Relaxed point defects in GeBeLi2O4 (I-4)

Each is one defect in a periodic cell, named by the atoms that it adds and removes. Nearby atoms may have rearranged, and its site needn't be the most stable one. Unless it was free, the lattice is the bulk crystal's, which may come from another functional.

One O vacancy (Be12Ge12Li24O47, charge +2), loosely relaxed in r2SCAN+rVV10:
95
Lattice="-4.3565 4.3565 -7.7736 -6.5348 -6.5348 -3.8868 -6.5348 6.5348 3.8868" pbc="T T T"
Be -11.121 0.289 -9.462
O -11.915 -0.85 -8.764
O -9.851 0.876 -8.826
Ge -8.724 -4.341 -7.791
Ge -8.729 -0.023 -7.755
Li -6.632 2.097 -7.763
Ge -13.037 4.345 -7.763
Li -10.886 2.223 -7.694
Ge -8.706 4.367 -7.748
O -7.83 -3.197 -6.783
O -13.93 3.185 -6.761
O -5.269 3.239 -6.778
O -9.625 -1.153 -6.746
O -12.164 1.13 -6.73
O -7.849 1.128 -6.748
O -9.593 3.213 -6.738
O -12.176 5.506 -6.744
O -7.792 5.492 -6.734
Be -8.713 -2.185 -5.834
Li -10.884 -0.003 -5.792
Li -6.54 0.008 -5.823
Be -13.049 2.169 -5.81
Be -8.715 2.181 -5.808
Be -4.337 2.169 -5.826
Li -10.882 4.362 -5.81
Li -6.537 4.388 -5.799
Be -13.071 6.535 -5.833
Be -8.69 6.52 -5.823
Li -15.089 4.213 -5.737
O -9.72 -3.084 -4.915
O -7.682 -1.292 -4.911
O -14.114 1.286 -4.906
O -9.741 1.293 -4.887
O -5.393 1.316 -4.932
O -12.033 3.07 -4.889
O -7.672 3.074 -4.907
O -3.326 3.103 -4.938
O -14.143 5.644 -4.939
O -9.737 5.648 -4.896
O -12.035 7.436 -4.896
O -7.669 7.419 -4.89
Ge -10.864 -2.188 -3.904
Ge -6.528 -2.155 -3.893
Li -13.054 0.017 -3.902
Li -8.699 0.005 -3.891
Li -4.397 0.01 -3.923
Ge -10.881 2.188 -3.87
Ge -6.534 2.183 -3.881
Li -8.718 4.344 -3.877
Li -13.049 4.37 -3.878
Li -4.368 4.353 -3.852
Ge -10.883 6.53 -3.878
Li -8.686 8.685 -3.859
Ge -6.569 6.529 -3.824
O -7.409 -3.337 -2.878
O -9.988 -1.033 -2.87
O -5.637 -1.034 -2.864
O -11.775 1.031 -2.851
O -7.414 1.03 -2.859
O -3.127 1.053 -2.918
O -5.648 3.328 -2.856
O -11.775 5.398 -2.85
O -10.004 7.7 -2.873
O -9.992 3.315 -2.823
O -7.445 5.369 -2.829
Be -10.855 0.014 -1.983
Be -2.304 0.045 -2.022
Li -13.049 2.227 -1.996
Li -8.742 -2.155 -1.931
Li -4.355 -2.158 -1.944
Be -6.522 0 -1.938
Li -8.672 2.174 -1.938
Li -4.375 2.186 -1.933
Be -6.525 4.347 -1.916
Be -10.88 4.37 -1.938
Li -8.734 6.537 -1.931
O -11.905 -0.949 -1.055
O -1.173 0.971 -1.084
O -7.553 -0.906 -1.018
O -3.183 -0.867 -1.008
O -9.88 0.862 -0.978
O -5.486 0.877 -1.016
O -11.93 3.461 -1.012
O -7.546 3.474 -0.965
O -5.5 5.244 -0.999
O -9.848 5.258 -0.989
Li -10.71 2.329 -0.183
Li -6.512 2.143 -0.014
Li -2.196 2.192 0.034
Ge -8.697 4.38 0.022
O -9.594 3.235 1.037
O -5.197 3.169 0.988
O -7.811 5.524 1.104
Li -6.521 4.161 1.78
Ge -6.852 6.168 3.464

One O vacancy (Be23Ge23Li46O91), loosely relaxed in r2SCAN+rVV10:
183
Lattice="4.3565 -8.713 -7.7736 -8.713 -4.3565 -7.7736 6.5348 10.8913 -3.8868" pbc="T T T"
O 1.337 -3.284 -18.425
O -1.145 -7.819 -16.566
O 1.157 -5.237 -16.577
O 1.13 -0.864 -16.553
Ge 0.008 -4.351 -15.562
Ge 4.356 -0.027 -15.563
Li -2.172 -6.527 -15.544
Li 2.17 -2.188 -15.549
Ge -0.043 0.007 -15.517
Ge -4.198 -12.864 -15.38
O 5.234 1.135 -14.561
O -3.467 -7.57 -14.516
O -0.88 -5.497 -14.532
O 0.89 -3.204 -14.53
O -0.909 -1.152 -14.509
O 3.456 -1.15 -14.534
O 0.89 1.15 -14.531
Li -2.16 -8.708 -13.618
Be 0.012 -6.53 -13.607
Li -2.172 -4.355 -13.607
Li 2.178 -4.36 -13.604
Be 0 -2.186 -13.596
Be 4.359 -2.181 -13.602
Li -2.193 0.006 -13.581
Li 2.174 -0.001 -13.598
Li 6.543 0.006 -13.601
Be -0.004 2.19 -13.596
Be 4.355 2.172 -13.615
Be -4.509 -10.766 -13.505
O -3.321 -10.047 -12.744
O -1.025 -7.428 -12.688
O -3.322 -5.643 -12.683
O 1.04 -5.648 -12.677
O -1.028 -3.075 -12.675
O 3.326 -3.068 -12.684
O -3.326 -1.288 -12.675
O 1.033 -1.287 -12.681
O 5.386 -1.283 -12.683
O -1.03 1.29 -12.68
O 3.325 1.284 -12.69
O 7.679 1.285 -12.681
O 1.04 3.07 -12.685
Li -4.36 -8.696 -11.659
Li 0.016 -8.712 -11.653
Ge -2.171 -6.534 -11.669
Li -4.36 -4.355 -11.658
Li 0.009 -4.361 -11.66
Li 4.361 -4.357 -11.662
Ge -2.175 -2.179 -11.659
Ge 2.182 -2.176 -11.661
Ge 6.539 -2.168 -11.66
Li 0 0.004 -11.659
Li 4.358 0.006 -11.659
Ge -2.175 2.192 -11.66
Ge 2.182 2.179 -11.664
Ge 6.539 2.178 -11.664
Li -0.02 4.38 -11.688
Ge 2.187 -6.539 -11.649
Li 8.764 0.051 -11.65
O -3.066 -7.69 -10.658
O 1.312 5.372 -10.654
O 1.301 -7.682 -10.629
O -5.64 -5.383 -10.637
O -1.28 -5.394 -10.645
O 3.077 -5.381 -10.639
O -3.065 -3.328 -10.643
O 1.291 -3.322 -10.641
O 5.645 -3.317 -10.637
O -1.283 -1.032 -10.643
O 3.072 -1.029 -10.642
O 7.43 -1.021 -10.643
O -3.064 1.035 -10.643
O 1.292 1.033 -10.643
O 5.642 1.037 -10.639
O -1.275 3.326 -10.64
O 3.082 3.316 -10.642
O 7.419 3.334 -10.644
Li 8.739 2.171 -9.767
Be -2.182 4.394 -9.751
Be 2.229 -8.707 -9.673
Li 4.342 -6.571 -9.707
Li -4.357 -6.535 -9.725
Li 0.009 -6.541 -9.719
Be -6.559 -4.368 -9.692
Be -2.171 -4.36 -9.726
Be 2.181 -4.357 -9.721
Be 6.538 -4.35 -9.723
Li -4.347 -2.179 -9.729
Li 0.003 -2.175 -9.72
Li 4.359 -2.168 -9.722
Be -2.173 0.005 -9.724
Be 2.18 0.003 -9.717
Be 6.54 0.008 -9.721
Li -4.349 2.191 -9.727
Li 0.003 2.185 -9.724
Li 4.361 2.178 -9.713
Be 2.193 4.347 -9.72
Be 6.528 4.358 -9.723
Li 0.057 6.437 -9.713
O -1.146 -7.833 -8.809
O 3.239 -7.836 -8.764
O -3.2 -5.255 -8.806
O -7.569 -5.204 -8.768
O 1.149 -5.244 -8.797
O 5.5 -5.249 -8.784
O -5.489 -3.457 -8.788
O -1.145 -3.464 -8.803
O 3.211 -3.458 -8.792
O -3.205 -0.891 -8.801
O 1.147 -0.889 -8.795
O 5.507 -0.888 -8.792
O -1.141 0.893 -8.799
O 3.213 0.892 -8.792
O 7.572 0.902 -8.8
O 1.155 3.466 -8.792
O 5.504 3.469 -8.792
O 3.215 5.246 -8.795
O -1.129 5.26 -8.79
O 7.554 5.257 -8.787
O 1.119 7.801 -8.842
Li 2.183 -6.564 -7.811
Li -2.171 -6.542 -7.782
Ge -4.341 -4.363 -7.786
Ge -0.002 -4.356 -7.78
Ge 4.358 -4.343 -7.778
Li -2.173 -2.177 -7.779
Li 2.173 -2.17 -7.772
Li -6.486 -2.145 -7.84
Ge -4.343 0.007 -7.782
Ge 0 0.003 -7.774
Ge 4.359 0.002 -7.773
Li -2.173 2.186 -7.788
Li 2.181 2.178 -7.769
Li 6.532 2.176 -7.781
Ge 0.005 4.351 -7.769
Ge 4.359 4.36 -7.768
Li 2.186 6.532 -7.779
Li 6.523 6.557 -7.75
O -0.893 -5.501 -6.76
O 3.447 -5.487 -6.756
O -3.455 -3.216 -6.758
O 0.885 -3.205 -6.76
O -5.241 -1.147 -6.768
O -0.893 -1.143 -6.755
O 3.467 -1.145 -6.752
O -3.456 1.148 -6.756
O 0.893 1.147 -6.754
O 5.251 1.148 -6.752
O -0.89 3.209 -6.752
O 3.468 3.211 -6.751
O 0.895 5.507 -6.755
O 3.46 7.565 -6.759
O 5.247 5.505 -6.745
O 7.815 7.579 -6.735
Li -2.172 -4.356 -5.828
Li 2.145 -4.33 -5.823
Be -4.347 -2.183 -5.847
Be -0.005 -2.174 -5.829
Be 4.35 -2.172 -5.822
Li -2.174 -0.001 -5.821
Li 2.177 0.002 -5.825
Be 0.003 2.177 -5.826
Be 4.358 2.179 -5.828
Li 2.183 4.36 -5.828
Be 4.355 6.542 -5.824
Li 6.525 8.793 -5.748
O -1.035 -3.068 -4.91
O 3.315 -3.065 -4.9
O -3.334 -1.3 -4.908
O 1.031 -1.286 -4.91
O -1.025 1.288 -4.903
O 3.328 1.29 -4.908
O 1.038 3.075 -4.912
O 3.323 5.646 -4.904
O 5.382 7.427 -4.903
Ge -2.173 -2.174 -3.879
Ge 2.167 -2.168 -3.87
Li 0.004 -0.001 -3.868
Ge 2.178 2.179 -3.887
Li 4.357 4.362 -3.883
O -1.283 -1.031 -2.87
O 1.293 1.039 -2.868
O 3.068 3.327 -2.862

One O vacancy (Be23Ge23Li46O91, charge +1, atomic moments summing to 0.6 μB), loosely relaxed in r2SCAN+rVV10:
183
Lattice="4.3565 -8.713 -7.7736 -8.713 -4.3565 -7.7736 6.5348 10.8913 -3.8868" pbc="T T T"
O 1.303 -3.296 -18.398
O -1.154 -7.823 -16.569
O 1.149 -5.24 -16.573
O 1.143 -0.845 -16.545
Li -2.177 -6.527 -15.548
Ge -0.002 -4.357 -15.549
Li 2.169 -2.185 -15.523
Ge -0.056 0.003 -15.497
Ge 4.361 -0.016 -15.541
O -3.46 -7.575 -14.517
O 0.898 -7.56 -14.526
O -0.89 -5.503 -14.53
O 0.884 -3.206 -14.529
O -0.921 -1.162 -14.504
O 3.452 -1.144 -14.531
O 0.894 1.14 -14.525
O 5.249 1.143 -14.545
Li -2.151 -8.694 -13.613
Be 0.005 -6.528 -13.604
Li -2.181 -4.358 -13.604
Li 2.17 -4.355 -13.598
Be -0.006 -2.191 -13.589
Be 4.353 -2.179 -13.599
Li -2.206 0.001 -13.575
Li 2.174 -0.005 -13.581
Li 6.539 0.003 -13.59
Be 0 2.183 -13.596
Be 4.362 2.177 -13.602
Be -4.569 -10.629 -13.38
O -3.312 -10.021 -12.722
O -1.024 -7.424 -12.682
O -3.324 -5.649 -12.682
O 1.031 -5.64 -12.677
O -1.035 -3.078 -12.676
O 3.319 -3.065 -12.685
O -3.335 -1.293 -12.672
O 1.026 -1.291 -12.679
O 5.382 -1.287 -12.68
O -1.034 1.292 -12.679
O 3.329 1.284 -12.687
O 7.688 1.293 -12.67
O 1.043 3.064 -12.687
Li 0.007 -8.705 -11.661
Ge -2.168 -6.53 -11.662
Ge 2.178 -6.53 -11.66
Li -4.354 -4.359 -11.671
Li 0 -4.356 -11.656
Li 4.349 -4.353 -11.665
Ge -2.181 -2.184 -11.659
Ge 2.174 -2.178 -11.656
Ge 6.529 -2.178 -11.657
Li -0.005 -0.002 -11.655
Li 4.356 0.002 -11.653
Li 8.711 0.003 -11.657
Ge -2.183 2.18 -11.657
Ge 2.187 2.172 -11.659
Ge 6.535 2.181 -11.655
Li 0.01 4.337 -11.668
Li 4.363 4.349 -11.661
Li -4.353 -8.668 -11.602
O 1.31 5.365 -10.657
O -3.055 -7.68 -10.638
O 1.293 -7.679 -10.632
O -5.636 -5.391 -10.643
O -1.281 -5.389 -10.64
O 3.066 -5.382 -10.64
O -3.072 -3.332 -10.642
O 1.284 -3.322 -10.638
O 5.637 -3.325 -10.637
O -1.293 -1.033 -10.643
O 3.067 -1.03 -10.641
O 7.422 -1.029 -10.64
O -3.074 1.034 -10.64
O 1.287 1.031 -10.644
O 5.643 1.035 -10.636
O -1.287 3.331 -10.642
O 3.08 3.314 -10.638
O 7.427 3.332 -10.637
Be 2.175 -8.72 -9.719
Li -4.349 -6.536 -9.718
Li 0.001 -6.534 -9.717
Li 4.35 -6.533 -9.748
Be -6.527 -4.361 -9.733
Be -2.173 -4.357 -9.723
Be 2.171 -4.354 -9.72
Be 6.53 -4.352 -9.724
Li -4.341 -2.186 -9.733
Li -0.004 -2.174 -9.719
Li 4.352 -2.167 -9.722
Be -2.178 0.001 -9.722
Be 2.174 0 -9.716
Be 6.532 0.002 -9.715
Li -4.36 2.184 -9.722
Li 0.001 2.175 -9.72
Li 4.358 2.174 -9.706
Li 8.705 2.192 -9.717
Be 2.196 4.34 -9.714
Be -2.17 4.355 -9.713
Be 6.527 4.359 -9.716
Li 0.13 6.386 -9.638
O -1.14 -7.827 -8.799
O 3.224 -7.808 -8.794
O -7.555 -5.26 -8.803
O -3.201 -5.257 -8.802
O 5.488 -5.261 -8.783
O 1.145 -5.244 -8.792
O -5.51 -3.477 -8.774
O -1.15 -3.462 -8.799
O 3.203 -3.459 -8.791
O -3.212 -0.893 -8.799
O 1.14 -0.888 -8.795
O 5.502 -0.891 -8.792
O -1.149 0.893 -8.799
O 3.207 0.888 -8.791
O 7.569 0.896 -8.798
O 1.145 3.465 -8.793
O 5.504 3.469 -8.789
O 3.21 5.247 -8.792
O -1.138 5.26 -8.792
O 7.563 5.254 -8.787
O 1.104 7.811 -8.844
Li -6.401 -2.073 -7.915
Li 2.161 -6.54 -7.792
Ge -4.332 -4.368 -7.78
Ge -0.008 -4.352 -7.779
Ge -8.685 -4.337 -7.774
Ge 4.358 -4.331 -7.784
Li -2.174 -2.174 -7.776
Li 2.166 -2.168 -7.774
Ge -4.341 0.017 -7.782
Ge -0.005 0.004 -7.774
Ge 4.351 -0.003 -7.771
Li -2.176 2.18 -7.779
Li 2.178 2.174 -7.77
Li 6.518 2.167 -7.774
Ge -0.002 4.345 -7.763
Ge 4.355 4.355 -7.768
Li 2.188 6.537 -7.771
Li 6.522 6.544 -7.763
O -0.891 -5.502 -6.754
O 3.468 -5.506 -6.762
O -3.464 -3.212 -6.753
O 0.879 -3.203 -6.757
O 3.465 -1.154 -6.75
O -5.238 -1.138 -6.767
O -0.895 -1.142 -6.751
O 0.885 1.148 -6.753
O 3.463 3.21 -6.752
O 0.888 5.511 -6.759
O 3.457 7.57 -6.752
O 5.244 1.142 -6.749
O -0.9 3.211 -6.747
O 5.242 5.506 -6.747
O 7.822 7.569 -6.746
Li -2.173 -4.359 -5.827
Li 2.134 -4.324 -5.83
Be -4.352 -2.174 -5.845
Be -0.007 -2.173 -5.828
Be 4.355 -2.178 -5.826
Li -2.177 0.002 -5.826
Li 2.174 0 -5.835
Be -0.002 2.176 -5.826
Be 4.352 2.175 -5.829
Li 2.179 4.358 -5.83
Be 4.349 6.536 -5.825
Li 6.517 8.705 -5.834
O -1.036 -3.067 -4.903
O 3.328 -3.084 -4.904
O -3.337 -1.293 -4.907
O 1.033 -1.288 -4.907
O -1.031 1.288 -4.902
O 3.32 1.283 -4.908
O 1.03 3.072 -4.905
O 3.318 5.643 -4.902
O 5.381 7.429 -4.901
Ge -2.183 -2.175 -3.885
Ge 2.178 -2.178 -3.888
Li 0 0 -3.89
Ge 2.176 2.177 -3.892
Li 4.349 4.354 -3.88
O -1.289 -1.029 -2.865
O 1.292 1.03 -2.864
O 3.061 3.316 -2.851

One O vacancy (Be12Ge12Li24O47, charge +2), relaxed in HSE06:
95
Lattice="-4.3565 4.3565 -7.7736 -6.5348 -6.5348 -3.8868 -6.5348 6.5348 3.8868" pbc="T T T"
Be -11.119 0.301 -9.452
O -11.918 -0.836 -8.765
O -9.849 0.875 -8.815
Ge -8.73 -0.025 -7.756
Li -6.637 2.09 -7.762
Ge -13.045 4.345 -7.765
Li -10.888 2.232 -7.689
Ge -8.71 4.367 -7.749
O -7.838 -3.201 -6.783
O -7.858 1.125 -6.752
O -13.924 3.185 -6.76
O -5.263 3.239 -6.778
O -9.616 -1.154 -6.746
O -12.172 1.131 -6.732
O -9.585 3.216 -6.739
O -12.187 5.505 -6.748
O -7.802 5.493 -6.738
Be -8.713 -2.187 -5.832
Li -10.884 -0.001 -5.794
Li -6.54 0.007 -5.823
Be -13.049 2.169 -5.808
Be -8.715 2.182 -5.81
Be -4.336 2.166 -5.824
Li -10.884 4.364 -5.81
Li -6.545 4.391 -5.798
Be -13.073 6.535 -5.835
Be -8.691 6.522 -5.822
Li -15.069 4.197 -5.716
O -9.726 -3.073 -4.912
O -7.679 -1.303 -4.907
O -14.114 1.294 -4.904
O -9.74 1.301 -4.888
O -5.394 1.324 -4.929
O -12.032 3.062 -4.885
O -7.672 3.065 -4.905
O -3.325 3.095 -4.936
O -14.145 5.652 -4.94
O -9.739 5.657 -4.897
O -12.037 7.424 -4.894
O -7.668 7.413 -4.888
Ge -10.866 -2.186 -3.902
Ge -6.526 -2.158 -3.892
Li -13.05 0.017 -3.905
Li -8.697 0.006 -3.893
Li -4.394 0.011 -3.922
Ge -10.878 2.186 -3.873
Ge -6.534 2.184 -3.882
Ge -2.192 2.189 -3.901
Li -8.719 4.345 -3.879
Li -13.049 4.369 -3.875
Ge -10.884 6.53 -3.879
Li -8.685 8.683 -3.858
Li -4.368 4.355 -3.848
Ge -6.574 6.532 -3.82
O -7.401 -3.336 -2.874
O -9.996 -1.033 -2.875
O -5.643 -1.035 -2.866
O -11.766 1.034 -2.855
O -7.404 1.03 -2.862
O -3.114 1.049 -2.914
O -5.656 3.328 -2.859
O -11.766 5.397 -2.852
O -10.012 7.7 -2.876
O -10 3.314 -2.827
O -7.437 5.371 -2.832
Be -10.853 0.016 -1.988
Be -2.299 0.037 -2.018
Li -13.048 2.229 -1.995
Li -4.353 -2.156 -1.947
Li -8.747 -2.149 -1.93
Be -6.522 -0.001 -1.939
Li -8.668 2.176 -1.945
Li -4.376 2.186 -1.934
Be -6.526 4.348 -1.918
Be -10.88 4.368 -1.939
Li -8.734 6.536 -1.931
O -11.906 -0.938 -1.056
O -1.17 0.961 -1.078
O -7.556 -0.895 -1.016
O -3.185 -0.858 -1.002
O -9.88 0.857 -0.98
O -5.489 0.871 -1.014
O -11.927 3.466 -1.007
O -7.548 3.482 -0.966
O -9.848 5.249 -0.989
O -5.498 5.237 -1
Li -10.692 2.339 -0.2
Li -6.514 2.145 -0.015
Li -2.201 2.197 0.034
Ge -8.696 4.379 0.022
O -9.588 3.233 1.031
O -5.191 3.172 0.987
O -7.814 5.519 1.1
Li -6.523 4.15 1.78
Ge -6.856 6.159 3.455

One O vacancy (Be12Ge12Li24O47, charge +1, atomic moments summing to 0.6 μB), relaxed in HSE06:
95
Lattice="-4.3565 4.3565 -7.7736 -6.5348 -6.5348 -3.8868 -6.5348 6.5348 3.8868" pbc="T T T"
Be -11.106 0.262 -9.494
O -11.929 -0.841 -8.774
O -9.853 0.865 -8.831
Ge -8.717 -0.019 -7.773
Li -6.538 2.178 -7.78
Ge -13.056 4.345 -7.775
Li -10.891 2.224 -7.715
O -7.834 -3.207 -6.766
O -9.608 -1.148 -6.76
O -7.84 1.138 -6.779
O -13.931 3.183 -6.769
O -9.589 3.216 -6.755
O -12.186 5.491 -6.753
O -7.828 5.506 -6.755
O -12.179 1.129 -6.748
O -5.228 3.233 -6.75
Be -8.721 -2.186 -5.832
Li -10.891 -0.01 -5.81
Li -6.534 0.008 -5.835
Be -13.058 2.166 -5.818
Be -8.713 2.179 -5.833
Be -4.352 2.178 -5.831
Li -10.883 4.359 -5.822
Li -6.543 4.365 -5.834
Be -13.07 6.529 -5.841
Be -8.718 6.53 -5.83
Li -15.11 4.2 -5.741
O -14.148 5.636 -4.951
O -9.749 -3.063 -4.908
O -7.683 -1.3 -4.91
O -14.107 1.292 -4.904
O -9.743 1.296 -4.911
O -5.387 1.299 -4.914
O -12.033 3.057 -4.903
O -7.676 3.057 -4.914
O -3.314 3.068 -4.909
O -9.746 5.65 -4.9
O -12.052 7.401 -4.898
O -7.681 7.414 -4.898
Ge -6.531 -2.162 -3.898
Li -8.714 0.002 -3.894
Li -4.361 0.001 -3.89
Ge -10.885 2.173 -3.888
Ge -6.534 2.175 -3.893
Ge -2.182 2.166 -3.877
Li -8.724 4.341 -3.89
Li -4.365 4.346 -3.867
Li -13.057 4.355 -3.883
Ge -10.893 6.529 -3.884
Li -8.719 8.701 -3.888
Ge -6.583 6.532 -3.839
O -7.419 -3.327 -2.877
O -10.011 -1.031 -2.879
O -5.649 -1.042 -2.867
O -11.769 1.031 -2.869
O -7.412 1.025 -2.877
O -3.068 1.029 -2.865
O -10.009 3.311 -2.854
O -5.656 3.323 -2.876
O -11.777 5.384 -2.865
O -10.014 7.681 -2.871
O -7.443 5.37 -2.849
Li -4.334 -2.162 -1.954
Be -10.889 -0.005 -1.956
Li -13.072 2.177 -1.968
Li -8.688 2.17 -1.958
Li -8.759 -2.153 -1.943
Be -6.531 0 -1.946
Be -2.183 -0.008 -1.947
Li -4.367 2.177 -1.943
Be -6.535 4.339 -1.935
Be -10.889 4.357 -1.949
Li -8.739 6.533 -1.928
O -11.917 -0.898 -1.031
O -7.565 -0.897 -1.026
O -3.205 -0.88 -1.015
O -9.865 0.87 -1.001
O -5.503 0.878 -1.02
O -1.137 0.892 -1.024
O -11.934 3.457 -1.011
O -7.565 3.462 -1.013
O -9.864 5.23 -1.009
O -5.508 5.232 -1.02
Li -10.747 2.289 -0.149
Ge -13.049 0.009 -0.01
Ge -4.353 0.006 -0.001
Li -6.531 2.17 0.006
Li -2.195 2.169 -0.018
Ge -8.698 4.364 -0.003
Ge -4.362 4.352 -0.002
Li -6.53 6.53 0.002
O -9.588 3.214 1.01
O -5.239 3.21 1.022
O -7.825 5.503 1.024
Li -6.549 4.336 1.941

One O vacancy (Be12Ge12Li24O47), relaxed in HSE06:
95
Lattice="-4.3565 4.3565 -7.7736 -6.5348 -6.5348 -3.8868 -6.5348 6.5348 3.8868" pbc="T T T"
Ge -10.749 -1.986 -11.495
Be -11.039 0.111 -9.629
O -9.857 0.83 -8.86
O -11.943 -0.867 -8.786
Ge -8.716 -0.027 -7.794
Li -10.894 2.187 -7.776
Li -6.487 2.22 -7.77
O -7.83 -3.211 -6.751
O -9.607 -1.15 -6.767
O -12.18 1.131 -6.76
O -7.846 1.135 -6.795
O -13.933 3.189 -6.768
O -9.601 3.204 -6.775
O -5.198 3.236 -6.765
O -12.18 5.488 -6.755
O -7.845 5.505 -6.759
Be -4.363 2.203 -5.859
Li -6.513 4.341 -5.885
Be -8.724 -2.185 -5.83
Li -10.894 -0.012 -5.82
Li -6.536 0.008 -5.843
Be -13.06 2.168 -5.827
Be -8.719 2.172 -5.85
Li -15.183 4.242 -5.805
Li -10.887 4.349 -5.832
Be -13.065 6.524 -5.837
Be -8.727 6.532 -5.831
O -9.759 -3.055 -4.902
O -7.686 -1.295 -4.907
O -14.097 1.292 -4.9
O -9.746 1.294 -4.914
O -5.388 1.295 -4.915
O -12.03 3.055 -4.908
O -7.682 3.054 -4.929
O -3.307 3.057 -4.9
O -14.132 5.619 -4.948
O -9.751 5.642 -4.905
O -12.052 7.394 -4.895
O -7.69 7.415 -4.902
Ge -6.538 -2.169 -3.895
Li -8.724 0.002 -3.883
Li -4.349 0.005 -3.883
Ge -10.889 2.171 -3.886
Ge -6.535 2.178 -3.906
Ge -2.174 2.165 -3.872
Li -13.063 4.343 -3.883
Li -8.717 4.345 -3.899
Li -4.365 4.34 -3.892
Ge -10.892 6.527 -3.883
Ge -6.57 6.534 -3.866
Li -8.75 8.736 -3.905
O -7.437 -3.315 -2.875
O -10.019 -1.028 -2.868
O -5.655 -1.04 -2.868
O -11.771 1.035 -2.871
O -7.417 1.034 -2.882
O -3.054 1.028 -2.854
O -10.007 3.317 -2.866
O -5.661 3.324 -2.881
O -11.777 5.378 -2.864
O -7.436 5.378 -2.861
O -10.006 7.666 -2.868
Li -4.335 -2.173 -1.956
Be -6.538 0.006 -1.951
Li -8.753 -2.163 -1.943
Be -10.922 -0.011 -1.916
Be -2.134 0.001 -1.9
Li -13.085 2.135 -1.925
Li -8.701 2.176 -1.949
Li -4.362 2.179 -1.946
Be -6.538 4.347 -1.941
Be -10.888 4.352 -1.941
Li -8.728 6.535 -1.93
O -7.571 -0.888 -1.032
O -3.215 -0.888 -1.02
O -11.931 -0.846 -0.991
O -9.852 0.889 -1.009
O -5.509 0.883 -1.023
O -1.126 0.867 -0.988
O -11.93 3.462 -1.005
O -7.568 3.466 -1.019
O -9.86 5.227 -1.008
O -5.509 5.234 -1.02
Li -10.833 2.218 -0.065
Ge -8.707 -0.005 -0.005
Ge -4.356 0.001 -0.01
Li -2.181 2.148 -0.037
Li -6.535 2.183 0.014
Ge -8.699 4.358 0.006
Ge -4.371 4.356 0.013
Li -6.532 6.528 0.022
O -9.59 3.201 1.011
O -5.253 3.219 1.035
O -7.823 5.498 1.022
Li -6.546 4.429 2.034
